Relaxed structures: P-3m1 Co2AlSi2(01-11) on I4/mmm BaO2(001)

2 cells of Co2AlSi2(01-11) on 3 of BaO2(001), with [2-1-10] along [100]; the film is strained by +0.1% and −2.4% in the plane and +0.8% along its normal. The learned potential PET-MAD placed the film on the substrate, for up to three pairs of terminations. DFT then relaxed up to 6 Å on each side of the interface, with the rest of the substrate held and the rest of the film rigid, and the same atoms of each slab alone.

The interface (10 Al, 18 Ba, 20 Co, 36 O and 20 Si atoms), relaxed in r2SCAN+rVV10:
104
Lattice="3.7904 0 0 0 11.3711 0 0 0 48" pbc="T T F"
O 3.787 3.781 7.389
O 3.787 7.572 7.389
O 3.787 11.362 7.389
Ba 1.89 1.882 8.147
Ba 1.89 5.672 8.147
Ba 1.89 9.462 8.147
O 3.784 3.783 8.882
O 3.784 7.573 8.882
O 3.784 11.364 8.882
O 1.892 1.897 10.785
O 1.892 5.687 10.785
O 1.892 9.477 10.785
Ba 3.787 3.784 11.527
Ba 3.787 7.574 11.527
Ba 3.787 11.365 11.527
O 1.895 1.895 12.264
O 1.895 5.686 12.264
O 1.895 9.476 12.264
O 0 0 14.181
O 0 3.79 14.181
O 0 7.581 14.181
Ba 1.895 1.895 14.926
Ba 1.895 5.686 14.926
Ba 1.895 9.476 14.926
O 0 0 15.671
O 0 3.79 15.671
O 0 7.581 15.671
O 1.895 1.895 17.587
O 1.895 5.686 17.587
O 1.895 9.476 17.587
Ba 0 0 18.332
Ba 0 3.79 18.332
Ba 0 7.581 18.332
O 1.895 1.895 19.077
O 1.895 5.686 19.077
O 1.895 9.476 19.077
O 0 0 20.994
O 0 3.79 20.994
O 0 7.581 20.994
Ba 1.889 1.914 21.612
Ba 1.892 5.698 21.832
Ba 1.911 9.459 21.783
O 0 0.129 22.456
O 3.778 3.693 22.486
O 0.008 7.572 22.462
O 1.949 9.471 24.381
O 1.838 5.689 24.497
Ba 0.182 7.715 24.991
Ba 3.768 11.235 24.951
Ba 3.677 4.157 25.193
O 1.701 2.036 25.459
O 1.856 0.988 26.493
O 0.537 9.614 27.083
O 1.439 5.216 27.597
Al 1.486 1.224 28.229
Si 3.33 9.87 28.351
Si 1.475 3.859 28.497
Co 1.458 8.632 28.613
Co 3.377 2.709 28.947
Al 3.318 7.322 29.03
Co 1.429 6.019 29.478
Co 3.349 0.328 29.567
Si 3.351 4.623 30.046
Si 1.436 10.387 30.019
Si 1.459 7.916 30.881
Si 3.345 2.183 31.091
Co 1.448 0.913 31.325
Co 3.346 6.559 31.316
Al 1.451 5.327 31.815
Al 3.341 10.984 31.82
Co 3.344 4.054 32.324
Co 1.445 9.698 32.298
Si 1.449 2.685 32.727
Si 3.344 8.349 32.688
Si 1.448 0.249 33.677
Si 3.343 5.934 33.677
Co 1.448 4.589 34.084
Co 3.344 10.274 34.084
Al 3.344 3.321 34.556
Al 1.449 9.006 34.556
Co 1.448 2.048 35.026
Co 3.344 7.733 35.026
Si 3.344 0.701 35.43
Si 1.449 6.387 35.43
Si 1.448 3.943 36.414
Si 3.343 9.628 36.414
Co 3.343 2.592 36.789
Co 1.448 8.278 36.789
Al 1.448 1.305 37.267
Al 3.344 6.99 37.267
Co 3.343 0.046 37.746
Co 1.448 5.731 37.746
Si 3.344 4.392 38.165
Si 1.449 10.077 38.165
Si 3.342 1.938 39.09
Si 1.447 7.624 39.09
Co 1.447 0.608 39.516
Co 3.343 6.294 39.516
Al 1.448 5.157 40.273
Al 3.343 10.842 40.273
Co 3.343 3.748 40.363
Co 1.448 9.434 40.363
Si 1.447 2.538 40.641
Si 3.342 8.224 40.641

The strained slab of P-3m1 Co2AlSi2(01-11) alone (10 Al, 20 Co and 20 Si atoms), relaxed in r2SCAN+rVV10:
50
Lattice="3.7904 0 0 0 11.3711 0 0 0 25.6" pbc="T T F"
Si 1.457 4.084 6.763
Si 3.352 9.769 6.763
Al 1.457 1.435 7.017
Co 3.352 2.861 7.001
Al 3.352 7.12 7.017
Co 1.457 8.547 7.001
Co 3.352 0.352 7.821
Co 1.457 6.038 7.821
Si 3.352 4.698 8.26
Si 1.457 10.383 8.26
Si 3.352 2.24 9.208
Si 1.457 7.926 9.208
Co 1.457 0.914 9.587
Co 3.352 6.599 9.587
Al 1.457 5.337 10.076
Al 3.352 11.022 10.076
Co 3.352 4.053 10.557
Co 1.457 9.738 10.557
Si 1.457 2.7 10.94
Si 3.352 8.385 10.94
Si 1.457 0.266 11.925
Si 3.352 5.951 11.925
Co 1.457 4.605 12.331
Co 3.353 10.291 12.331
Al 3.353 3.337 12.803
Al 1.458 9.023 12.803
Co 1.457 2.064 13.273
Co 3.353 7.75 13.273
Si 3.353 0.718 13.678
Si 1.457 6.403 13.678
Si 1.456 3.959 14.661
Si 3.352 9.645 14.661
Co 3.352 2.609 15.036
Co 1.457 8.294 15.036
Al 1.457 1.321 15.515
Al 3.353 7.007 15.515
Co 3.352 0.062 15.993
Co 1.457 5.748 15.993
Si 3.353 4.408 16.412
Si 1.458 10.094 16.412
Si 3.351 1.955 17.337
Si 1.456 7.64 17.337
Co 1.456 0.625 17.763
Co 3.351 6.31 17.763
Al 1.456 5.173 18.52
Al 3.352 10.859 18.52
Co 3.352 3.765 18.61
Co 1.456 9.45 18.61
Si 1.456 2.555 18.888
Si 3.351 8.24 18.888
